Relaxed structures: Sc on CdZnTe2(001)

The contact is strained to fit the semiconductor's face, in one or more orientations, and the learned potential PET-MAD chose the terminations. DFT then relaxed each cell, with the semiconductor's middle held.

A periodic cell with two interfaces (Cd12Sc29Te28Zn12), relaxed in r2SCAN:
81
Lattice="4.4678 4.4678 0 -8.9355 4.4678 0 -1.6057 1.3254 38.472" pbc="T T T"
Te -6.702 4.468 0
Te -2.234 4.468 0
Te 2.234 4.468 0
Cd -2.234 2.234 1.724
Cd -6.702 6.702 1.724
Cd -2.234 6.702 1.724
Te 0 2.234 3.447
Te -4.468 6.702 3.447
Te 0 6.702 3.447
Zn -4.468 4.468 4.912
Zn 0 4.468 4.912
Zn -4.468 8.936 4.912
Te -6.702 4.468 6.376
Te -2.234 4.468 6.376
Te 2.234 4.468 6.376
Cd -6.905 6.679 8.015
Cd -2.301 2.232 8.146
Cd -2.122 6.709 8.135
Te -4.585 6.528 9.573
Te -0.025 2.3 9.906
Te -4.439 2.607 9.923
Zn -4.673 8.784 10.726
Sc -4.373 5.095 12.098
Te -2.614 8.039 12.467
Te 2.115 4.47 12.691
Sc -0.147 6.362 12.688
Sc 0.762 1.809 12.789
Te -1.789 3.861 12.998
Sc -4.878 7.597 14.43
Sc -6.015 4.762 14.899
Sc -2.012 1.815 15.108
Zn -3.149 5.122 15.133
Sc 0.686 3.705 15.358
Te -0.381 6.709 15.544
Zn -8.508 5.475 15.623
Sc -2.648 7.046 17.398
Sc -5.626 8.555 17.466
Sc -4.153 4.225 17.813
Sc 0.588 5.487 17.909
Sc -1.122 2.777 18.014
Sc -7.148 5.811 17.983
Sc -1.744 5.055 20.146
Sc -4.669 6.553 20.069
Sc 1.192 3.531 20.208
Sc -6.292 3.729 20.319
Sc -9.375 5.229 20.409
Sc -3.315 2.367 20.472
Sc -6.859 5.965 22.449
Sc -3.933 4.6 22.529
Sc -0.907 3.039 22.72
Sc 1.761 4.808 22.921
Sc -1.123 6.33 22.91
Sc -4.169 7.691 23.012
Te -3.314 2.721 24.717
Te -8.657 5.397 25.022
Cd -6.418 7.445 25.092
Sc -5.772 4.479 25.345
Te -2.832 6.225 25.303
Cd -0.189 4.465 25.362
Sc 2.322 5.465 26.787
Sc -4.213 7.813 27.222
Sc -8.074 6.917 27.561
Cd -0.414 5.704 28.108
Te -6.293 4.605 28.23
Te -1.784 3.041 28.712
Te -6.11 8.177 29.317
Zn -1.655 6.035 30.346
Zn -6.074 5.887 30.671
Zn -1.625 1.459 30.763
Te -8.307 5.793 32.096
Te -3.84 5.793 32.096
Te 0.628 5.793 32.096
Cd -3.84 3.559 33.819
Cd 0.628 3.559 33.819
Cd -3.84 8.027 33.819
Te -6.074 3.559 35.543
Te -1.606 3.559 35.543
Te -6.074 8.027 35.543
Zn -1.606 1.325 37.008
Zn -6.074 5.793 37.008
Zn -1.606 5.793 37.008

A periodic cell with two interfaces (Cd20Sc52Te48Zn20), relaxed in r2SCAN:
140
Lattice="4.4678 4.4678 0 -13.4033 8.9355 0 6.8003 -1.6775 39.3959" pbc="T T T"
Te -6.702 4.468 0
Te -2.234 4.468 0
Te 2.234 4.468 0
Te -11.169 8.935 0
Te -6.702 8.935 0
Cd -2.234 2.234 1.724
Cd 2.234 2.234 1.724
Cd -6.702 6.702 1.724
Cd -2.234 6.702 1.724
Cd -6.702 11.169 1.724
Te 0 2.234 3.447
Te -8.935 6.702 3.447
Te -4.468 6.702 3.447
Te 0 6.702 3.447
Te -8.935 11.169 3.447
Zn -4.468 4.468 4.912
Zn 0 4.468 4.912
Zn 4.468 4.468 4.912
Zn -8.935 8.935 4.912
Zn -4.468 8.935 4.912
Te -2.234 4.468 6.376
Te 2.234 4.468 6.376
Te -11.169 8.935 6.376
Te -6.702 8.935 6.376
Te -2.234 8.935 6.376
Cd -2.215 2.288 8.092
Cd -6.656 6.686 8.128
Cd -2.127 6.728 8.094
Cd -6.838 11.175 8.138
Cd 2.022 2.143 8.15
Te -4.348 6.369 9.781
Te -4.532 10.776 9.765
Te -0.008 6.612 9.98
Te 4.812 3.397 10.164
Sc 1.901 4.209 10.187
Zn 2.001 1.24 10.631
Te -0.884 2.781 10.602
Sc -4.817 8.54 11.618
Sc -3.331 4.327 11.818
Sc -6.069 12.142 11.842
Zn -1.854 6.75 12.096
Te -7.637 9.183 12.458
Sc 3.743 2.059 12.775
Te 1.818 4.1 12.973
Zn -1.17 2.161 13.311
Zn -2.46 8.791 13.447
Te -5.08 6.337 13.452
Zn -0.921 4.612 13.774
Te -4.544 10.424 13.758
Te 5.973 4.429 14.027
Te 0.463 7.127 14.034
Sc -2.531 6.461 14.943
Sc -9.123 8.494 15.049
Sc -7.019 10.66 15.287
Sc 0.932 2.609 15.358
Sc 3.336 4.736 15.417
Sc -0.742 8.988 15.752
Sc -2.047 3.459 16.143
Sc -5.44 7.684 16.117
Sc -3.548 10.216 16.489
Sc 0.154 5.715 16.586
Sc 3.734 2.006 16.861
Sc 5.939 4.294 16.96
Sc -7.653 8.936 17.858
Sc -3.585 5.501 17.976
Sc -0.402 1.914 18.16
Sc -1.677 7.774 18.284
Sc 2.025 3.967 18.367
Sc -5.61 11.423 18.427
Sc -6.434 6.25 19.133
Sc -4.667 8.67 19.128
Sc -0.857 4.768 19.406
Sc 1.232 7.124 19.354
Sc 2.296 1.018 19.657
Sc 4.939 2.742 19.692
Sc -2.918 6.629 20.787
Sc -8.799 8.294 20.865
Sc 3.326 5.145 21.05
Sc 0.748 2.999 21.284
Sc -0.638 8.814 21.426
Sc -6.524 10.072 21.633
Sc -3.562 9.882 21.655
Sc 0.153 6.06 22.221
Sc -2.041 3.887 22.343
Sc 6.266 4.073 22.362
Sc 3.677 2.071 22.527
Sc -5.388 7.406 22.505
Te 2.03 4.301 23.605
Sc -2.386 6.93 23.878
Sc -8.194 8.207 24.014
Sc 4.296 6.209 24.113
Te -2.218 9.808 24.104
Te 5.789 2.016 24.635
Sc -5.055 9.8 24.613
Sc 0.482 8.724 24.661
Te 2.437 0.758 24.942
Sc -0.527 4.736 25.142
Cd -4.819 7.123 25.661
Sc 3.407 3.238 25.905
Cd 2.3 6.985 26.329
Te -1.051 7.108 26.678
Te -4.221 11.662 26.837
Sc -2.285 9.604 27.094
Sc 6.512 3.602 27.222
Te 0.85 3.21 27.272
Sc -3.329 5.47 27.542
Cd 4.015 5.067 28.018
Cd 4.454 1.549 28.257
Cd -4.749 8.232 28.307
Sc 0.467 5.6 28.551
Te -1.877 9.565 29.928
Te 6.702 0.551 29.989
Te 6.729 4.917 29.952
Te -1.986 5.109 30.083
Te 2.467 5.09 30.402
Zn 6.85 2.735 31.505
Zn -6.632 7.278 31.486
Zn -2.135 7.395 31.512
Zn 2.326 2.652 31.561
Zn 2.339 7.412 31.644
Te 0.099 2.79 33.02
Te 4.566 2.79 33.02
Te 9.034 2.79 33.02
Te -4.369 7.258 33.02
Te 0.099 7.258 33.02
Cd 4.566 0.556 34.743
Cd 0.099 5.024 34.743
Cd 4.566 5.024 34.743
Cd -4.369 9.492 34.743
Cd 0.099 9.492 34.743
Te 6.8 0.556 36.467
Te -2.135 5.024 36.467
Te 2.333 5.024 36.467
Te 6.8 5.024 36.467
Te -2.135 9.492 36.467
Zn 2.333 2.79 37.931
Zn 6.8 2.79 37.931
Zn -6.603 7.258 37.931
Zn -2.135 7.258 37.931
Zn 2.333 7.258 37.931

A periodic cell with two interfaces (Cd20Sc58Te47Zn18), relaxed in r2SCAN:
143
Lattice="4.4678 8.9355 0 -8.9355 4.4678 0 0.3018 3.1329 40.8144" pbc="T T T"
Te -6.702 4.468 0
Te -2.234 4.468 0
Te 2.234 4.468 0
Te -2.234 8.935 0
Te 2.234 8.935 0
Cd -2.234 2.234 1.724
Cd -6.702 6.702 1.724
Cd -2.234 6.702 1.724
Cd 2.234 6.702 1.724
Cd -2.234 11.169 1.724
Te 0 2.234 3.447
Te -4.468 6.702 3.447
Te 0 6.702 3.447
Te -4.468 11.169 3.447
Te 0 11.169 3.447
Zn -4.468 4.468 4.912
Zn 0 4.468 4.912
Zn -4.468 8.935 4.912
Zn 0 8.935 4.912
Zn -4.468 13.403 4.912
Te -6.702 4.468 6.376
Te -2.234 4.468 6.376
Te -6.702 8.936 6.376
Te -2.234 8.935 6.376
Te 2.234 8.935 6.376
Cd -2.489 2.218 8.035
Cd -6.749 6.709 8.134
Cd -2.188 6.728 8.149
Cd 2.302 6.686 8.052
Cd -2.154 11.165 8.158
Te -0.246 2.002 9.747
Te -4.475 6.617 9.732
Te 0.205 7.016 9.863
Te -4.475 11.485 10.001
Te -0.001 10.913 10.134
Sc -2.263 3.295 11.196
Sc 2.298 9.07 11.151
Sc 2.216 5.994 11.527
Sc -4.2 7.929 12.285
Te -7.068 7.809 12.387
Te -2.301 5.784 12.497
Zn -4.223 10.782 12.657
Te 2.823 10.852 13.777
Te 1.085 7.373 13.942
Sc -0.159 4.625 13.954
Te -1.844 12.672 14.095
Zn -3.094 9.604 14.506
Sc -0.248 10.2 14.6
Sc -5.949 9.516 14.72
Sc -3.444 4.285 14.808
Sc -7.476 6.356 14.846
Sc -4.799 12.53 14.788
Sc -1.772 7.293 14.908
Zn -4.646 6.946 14.966
Sc -0.982 3.125 16.679
Sc 1.936 9.12 16.75
Sc 0.566 6.118 16.752
Sc -2.443 11.328 16.809
Sc -5.482 5.261 16.942
Sc -3.921 8.466 16.993
Sc -2.461 5.727 17.647
Sc -6.925 7.949 17.641
Sc -0.975 8.755 17.705
Sc -5.412 11.012 17.756
Sc 0.544 11.695 17.792
Sc -4.006 13.961 17.8
Sc -0.206 4.583 19.596
Sc 1.234 7.625 19.606
Sc -4.735 6.856 19.724
Sc -3.161 9.865 19.7
Sc 2.748 10.596 19.66
Sc -1.724 12.809 19.738
Sc -1.725 7.194 20.579
Sc -6.195 9.499 20.634
Sc -0.19 10.258 20.606
Sc -3.148 4.318 20.684
Sc -7.689 6.484 20.727
Sc -4.711 12.433 20.677
Sc 0.511 6.084 22.464
Sc -3.988 8.372 22.517
Sc 2.039 9.027 22.461
Sc -2.541 11.3 22.596
Sc -1.038 3.058 22.708
Sc -5.413 5.325 22.707
Sc -0.965 8.766 23.158
Sc 0.472 11.764 23.358
Sc -6.815 7.883 23.552
Sc -3.882 13.836 23.597
Sc -2.462 5.984 23.7
Sc -5.499 10.975 23.662
Te -0.07 4.611 25.028
Sc 2.499 10.103 25.261
Sc 0.543 7.423 25.525
Sc -3.211 9.408 25.454
Te -0.393 10.171 25.672
Sc -4.983 6.621 25.773
Sc -1.896 12.695 25.75
Sc -2.821 3.997 26.138
Sc -8.135 6.594 26.294
Sc -4.87 12.248 26.385
Sc -6.42 9.51 26.452
Te -2.267 6.823 26.802
Te 1.781 7.489 28.218
Cd -3.123 10.51 28.219
Te 3.013 11.43 28.172
Te -0.304 12.921 28.302
Te -6.231 7.426 28.376
Sc 0.189 10.069 28.478
Cd -3.255 13.533 28.637
Sc -2.354 5.241 29.467
Cd -2.098 8.269 29.695
Cd -6.532 9.709 30.074
Cd 2.614 9.554 30.49
Te -0.042 5.295 31.415
Te -4.135 9.871 31.483
Te 0.073 9.9 31.516
Te -3.818 14.209 31.504
Te -4.221 5.485 31.567
Zn 0.264 7.544 32.943
Zn 0.303 3.118 32.954
Zn -4.155 7.664 32.991
Zn -4.154 12.038 32.998
Zn 0.31 12.223 32.978
Te -6.4 7.601 34.438
Te -1.932 7.601 34.438
Te 2.536 7.601 34.438
Te -1.932 12.068 34.438
Te 2.536 12.068 34.438
Cd -1.932 5.367 36.162
Cd -6.4 9.834 36.162
Cd -1.932 9.834 36.162
Cd 2.536 9.834 36.162
Cd -1.932 14.302 36.162
Te -4.166 5.367 37.885
Te 0.302 5.367 37.885
Te -4.166 9.834 37.885
Te 0.302 9.834 37.885
Te -4.166 14.302 37.885
Zn 0.302 3.133 39.35
Zn -4.166 7.601 39.35
Zn 0.302 7.601 39.35
Zn -4.166 12.068 39.35
Zn 0.302 12.068 39.35

A periodic cell with two interfaces (Cd24Sc61Te58Zn24), relaxed in r2SCAN:
167
Lattice="4.4678 8.9355 0 -8.9355 8.9355 0 5.2854 -1.3326 39.7109" pbc="T T T"
Te -2.234 4.468 0
Te 2.234 4.468 0
Te -6.702 8.935 0
Te -2.234 8.935 0
Te 2.234 8.935 0
Te -2.234 13.403 0
Cd -2.234 6.702 1.724
Cd 2.234 6.702 1.724
Cd -6.702 11.169 1.724
Cd -2.234 11.169 1.724
Cd 2.234 11.169 1.724
Cd -2.234 15.637 1.724
Te 0 2.234 3.447
Te -4.468 6.702 3.447
Te 0 6.702 3.447
Te -4.468 11.169 3.447
Te 0 11.169 3.447
Te -4.468 15.637 3.447
Zn 0 4.468 4.912
Zn -4.468 8.935 4.912
Zn 0 8.935 4.912
Zn 4.468 8.936 4.912
Zn -4.468 13.403 4.912
Zn 0 13.403 4.912
Te -2.234 4.468 6.376
Te 2.234 4.468 6.376
Te -6.702 8.936 6.376
Te -2.234 8.935 6.376
Te 2.234 8.935 6.376
Te -2.234 13.403 6.376
Cd -2.925 6.667 7.919
Cd 2.185 2.215 8.146
Cd -2.298 11.167 8.088
Cd 2.462 6.696 8.162
Cd 2.216 11.125 8.182
Cd -1.887 15.769 8.22
Zn -4.357 7.788 9.742
Te -0.232 9.873 9.86
Te -4.431 11.513 9.911
Te -0.04 1.805 9.963
Te 4.653 6.761 10.014
Te 0.321 6.087 10.061
Zn -1.916 7.54 10.269
Te -0.831 13.858 10.281
Zn -6.082 8.305 11.333
Sc -3.004 9.737 11.698
Zn -0.677 11.616 11.783
Sc -3.236 13.518 11.822
Sc -0.096 3.935 11.885
Sc -3.701 6.384 12.236
Sc -0.084 7.967 12.341
Sc 4.548 8.655 12.308
Te 1.745 12.673 12.721
Te 4.118 6.139 13.744
Te 0.918 2.093 13.837
Zn -6.22 8.343 13.796
Te 1.995 9.255 13.772
Te -4.327 11.311 13.831
Zn -1.508 11.236 14.03
Te -1.271 14.361 14.03
Te 0.324 5.733 14.072
Te -2.395 8.178 14.1
Sc 1.789 13.033 15.725
Sc 2.245 7.052 15.906
Sc 5.736 7.035 16.045
Sc -4.452 7.101 15.984
Sc 3.725 9.999 16.047
Sc 2.614 1.151 16.074
Sc 4.145 4.171 16.087
Sc 0.286 9.989 16.053
Sc 0.7 3.942 16.22
Sc -3.043 10.086 16.229
Sc -1.115 6.926 16.317
Sc -1.47 12.877 16.423
Sc 2.112 11.186 18.439
Sc 4.01 8.116 18.548
Sc 0.37 14.139 18.528
Sc 2.469 5.178 18.615
Sc -5.994 8.142 18.605
Sc 0.721 8.113 18.617
Sc 1.035 2.127 18.69
Sc -0.826 5.114 18.725
Sc -2.681 8.156 18.733
Sc -4.592 11.173 18.671
Sc -3.132 14.109 18.659
Sc -1.183 11.002 18.78
Sc -1.382 13.058 21.049
Sc -4.374 7.078 21.098
Sc 5.663 7.113 21.088
Sc 3.768 10.118 21.121
Sc 2.639 1.111 21.235
Sc 0.822 4.175 21.246
Sc -0.964 7.131 21.225
Sc 0.51 10.035 21.208
Sc -2.995 10.119 21.247
Sc 1.969 13.084 21.172
Sc 4.074 4.092 21.268
Sc 2.378 7.089 21.33
Sc 5.968 5.155 23.531
Sc 7.479 7.957 23.609
Sc -1.168 11.031 23.596
Sc 0.203 14.201 23.596
Sc 1.025 2.344 23.735
Sc -2.663 8.217 23.684
Sc 2.124 11.276 23.684
Sc 4.259 8.3 23.751
Sc 4.474 2.125 23.908
Sc -0.837 5.103 23.887
Sc 2.635 5.32 24.037
Sc 1.041 8.3 23.979
Te -0.836 7.194 25.814
Te 2.047 0.532 25.855
Te 4.616 4.273 25.955
Te 0.759 10.385 26.105
Sc -1.4 12.685 26.141
Te 1.284 13.669 26.135
Te 0.769 4.011 26.191
Te -2.95 10.039 26.165
Sc 5.873 6.758 26.407
Sc -4.22 7.373 26.358
Te 3.064 7.558 26.417
Sc 3.713 10.453 26.405
Sc 0.794 8.227 27.993
Sc -1.271 5.412 28.097
Sc 5.36 3.002 28.422
Cd -1.308 14.672 28.549
Cd 2.922 1.299 28.723
Cd 2.649 4.125 28.672
Cd -2.181 8.115 28.795
Cd -0.684 11.569 28.811
Cd 2.899 11.483 29.088
Te 0.68 5.416 30.274
Te 5.189 5.381 30.292
Te 5.115 9.766 30.31
Te 0.982 14.291 30.306
Te 0.859 9.778 30.487
Te -3.671 9.908 30.559
Zn 0.829 3.046 31.814
Zn 5.293 3.283 31.921
Zn -3.655 7.486 31.908
Zn 0.827 7.497 31.931
Zn 5.284 7.627 31.851
Zn 0.823 12.191 31.932
Te 3.051 3.135 33.335
Te -1.416 7.603 33.335
Te 3.051 7.603 33.335
Te 7.519 7.603 33.335
Te -1.416 12.071 33.335
Te 3.051 12.071 33.335
Cd 3.051 0.901 35.058
Cd -1.416 5.369 35.058
Cd 3.051 5.369 35.058
Cd 7.519 5.369 35.058
Cd -1.416 9.837 35.058
Cd 3.051 9.837 35.058
Te 5.285 0.901 36.782
Te 0.818 5.369 36.782
Te 5.285 5.369 36.782
Te 0.818 9.837 36.782
Te 5.285 9.837 36.782
Te 0.818 14.305 36.782
Zn 0.818 3.135 38.246
Zn 5.285 3.135 38.246
Zn -3.65 7.603 38.246
Zn 0.818 7.603 38.246
Zn 5.285 7.603 38.246
Zn 0.818 12.071 38.246
